Relaxed structures: In0.0625Ga0.9375N/Al0.3125Ga0.6875N on GaN(0001)

Each layer is strained to the substrate's lattice, and an alloy is one quasirandom cell.

A superlattice of the two layers (Al9Ga37In2N48), relaxed in r2SCAN:
96
Lattice="6.364 0 0 -3.182 5.5114 0 0 0 31.0143" pbc="T T T"
N 1.681 0.863 0.62
N 4.683 0.862 0.557
N 0 3.782 0.612
N 3.183 3.677 0.679
In -0.009 1.835 1.341
Ga 3.191 1.823 1.296
Ga -1.582 4.596 1.317
Ga 1.583 4.606 1.302
N 3.187 1.831 3.276
N -1.585 4.594 3.288
N 1.588 4.598 3.28
N 0 1.837 3.457
Ga 3.182 3.673 3.922
Ga 1.611 0.91 3.975
Ga 4.758 0.909 3.981
Ga 0.003 3.693 3.978
N 1.6 0.914 5.928
N 4.766 0.914 5.932
N 0.002 3.683 5.93
N 3.182 3.673 5.886
Ga 0.001 1.837 6.555
Ga 3.182 1.845 6.559
Ga -1.598 4.588 6.556
Ga 1.6 4.588 6.559
N 0 1.836 8.527
N 3.182 1.848 8.507
N -1.601 4.587 8.504
N 1.602 4.587 8.507
Ga 1.605 0.91 9.14
Ga 4.759 0.91 9.14
Ga 0 3.689 9.137
Ga 3.183 3.673 9.172
N 1.685 0.864 11.078
N 4.679 0.865 11.078
N 3.182 3.673 11.145
N -0.001 3.781 11.074
In 0 1.838 11.814
Ga 3.182 1.827 11.781
Ga -1.582 4.596 11.778
Ga 1.582 4.596 11.775
N 1.586 4.592 13.747
N 3.181 1.834 13.758
N -1.587 4.593 13.752
N 0 1.84 13.927
Ga 1.606 0.907 14.444
Ga 4.757 0.905 14.44
Ga 3.18 3.677 14.399
Ga 0.001 3.696 14.451
N 1.565 0.894 16.395
N 4.797 0.89 16.386
N 0.001 3.685 16.413
N 3.179 3.716 16.37
Al -0.004 1.835 16.952
Ga 3.184 1.838 16.98
Al -1.592 4.591 16.969
Al 1.59 4.595 16.979
N -0.038 1.816 18.847
N 3.216 1.817 18.926
N -1.593 4.592 18.85
N 1.59 4.634 18.87
Ga 1.579 0.918 19.502
Al 4.782 0.917 19.499
Ga -0.001 3.668 19.493
Ga 3.18 3.681 19.503
N 4.813 0.939 21.399
N 0 3.634 21.447
N 3.183 3.677 21.444
N 1.554 0.938 21.456
Al -0.005 1.836 22.049
Ga 3.189 1.831 22.054
Ga -1.586 4.594 22.067
Ga 1.587 4.601 22.055
N -0.003 1.84 23.944
N 3.184 1.835 24.009
N -1.587 4.593 24.014
N 1.585 4.596 24.003
Ga 1.579 0.925 24.631
Ga 4.783 0.923 24.633
Ga 0.001 3.664 24.642
Ga 3.179 3.677 24.631
N 1.55 0.905 26.589
N 4.813 0.902 26.585
N 0.002 3.669 26.611
N 3.179 3.716 26.582
Al -0.003 1.837 27.192
Ga 3.183 1.842 27.173
Al -1.594 4.592 27.157
Al 1.593 4.595 27.167
N -1.599 4.589 29.038
N -0.036 1.817 29.091
N 3.216 1.826 29.115
N 1.597 4.631 29.056
Ga 1.599 0.906 29.701
Al 4.763 0.906 29.694
Ga 0 3.692 29.69
Ga 3.18 3.682 29.721

A superlattice of the two layers (Al7Ga40InN48), relaxed in r2SCAN:
96
Lattice="6.364 0 0 -3.182 5.5114 0 0 0 31.0143" pbc="T T T"
N -0.003 1.837 0.625
N 3.185 1.835 0.678
N -1.589 4.594 0.69
N 1.59 4.597 0.683
Ga 1.584 0.925 1.307
Ga 4.781 0.924 1.314
Ga 0.001 3.665 1.31
Ga 3.182 3.674 1.31
N 1.587 0.923 3.265
N 4.778 0.922 3.269
N 0.001 3.669 3.267
N 3.182 3.674 3.258
Ga 0.001 1.838 3.923
Ga 3.182 1.841 3.899
Ga -1.594 4.592 3.895
Ga 1.594 4.591 3.899
N -1.598 4.589 5.849
N 0 1.837 5.888
N 3.182 1.845 5.851
N 1.598 4.589 5.851
Ga 1.607 0.909 6.493
Ga 4.757 0.909 6.493
Ga -0.001 3.693 6.493
Ga 3.182 3.675 6.515
N 1.685 0.863 8.432
N 4.679 0.864 8.432
N -0.001 3.783 8.432
N 3.182 3.674 8.493
Ga 3.182 1.829 9.134
Ga -1.584 4.597 9.137
Ga 1.584 4.596 9.134
In 0 1.837 9.169
N 3.181 1.834 11.11
N -1.589 4.593 11.114
N 1.588 4.593 11.11
N 0 1.837 11.285
Ga 1.608 0.909 11.805
Ga 4.755 0.908 11.801
Ga 0.001 3.693 11.805
Ga 3.181 3.673 11.761
N 4.762 0.911 13.749
N 3.179 3.672 13.732
N 1.6 0.914 13.758
N 0.002 3.683 13.758
Ga -0.004 1.834 14.373
Ga 3.184 1.837 14.397
Ga -1.594 4.59 14.387
Ga 1.593 4.594 14.397
N -0.037 1.814 16.337
N -1.592 4.592 16.335
N 3.217 1.815 16.356
N 1.591 4.633 16.356
Ga 1.586 0.921 16.967
Al 4.776 0.92 16.966
Ga 0 3.667 16.965
Ga 3.18 3.672 16.967
N 1.557 0.939 18.926
N 4.81 0.94 18.87
N 0 3.633 18.922
N 3.183 3.673 18.912
Al -0.005 1.835 19.521
Ga 3.189 1.831 19.533
Ga -1.587 4.593 19.539
Ga 1.589 4.6 19.527
N -0.003 1.838 21.419
N 3.184 1.836 21.488
N -1.589 4.592 21.489
N 1.588 4.594 21.478
Ga 1.58 0.923 22.107
Ga 4.782 0.921 22.109
Ga 0.002 3.665 22.117
Ga 3.179 3.677 22.119
N 1.552 0.903 24.066
N 4.812 0.899 24.061
N 0.003 3.67 24.086
N 3.179 3.714 24.076
Al -1.589 4.594 24.644
Al -0.003 1.837 24.657
Ga 3.185 1.833 24.66
Al 1.589 4.597 24.656
N -0.037 1.818 26.546
N -1.588 4.596 26.53
N 3.216 1.815 26.609
N 1.588 4.637 26.551
Ga 1.581 0.919 27.192
Al 4.782 0.918 27.189
Ga 0 3.672 27.184
Ga 3.181 3.683 27.183
N 1.555 0.939 29.146
N 4.814 0.939 29.088
N 0.001 3.635 29.14
N 3.183 3.679 29.126
Al -0.005 1.836 29.741
Ga 3.19 1.833 29.739
Ga 1.59 4.603 29.746
Ga -1.587 4.595 29.757
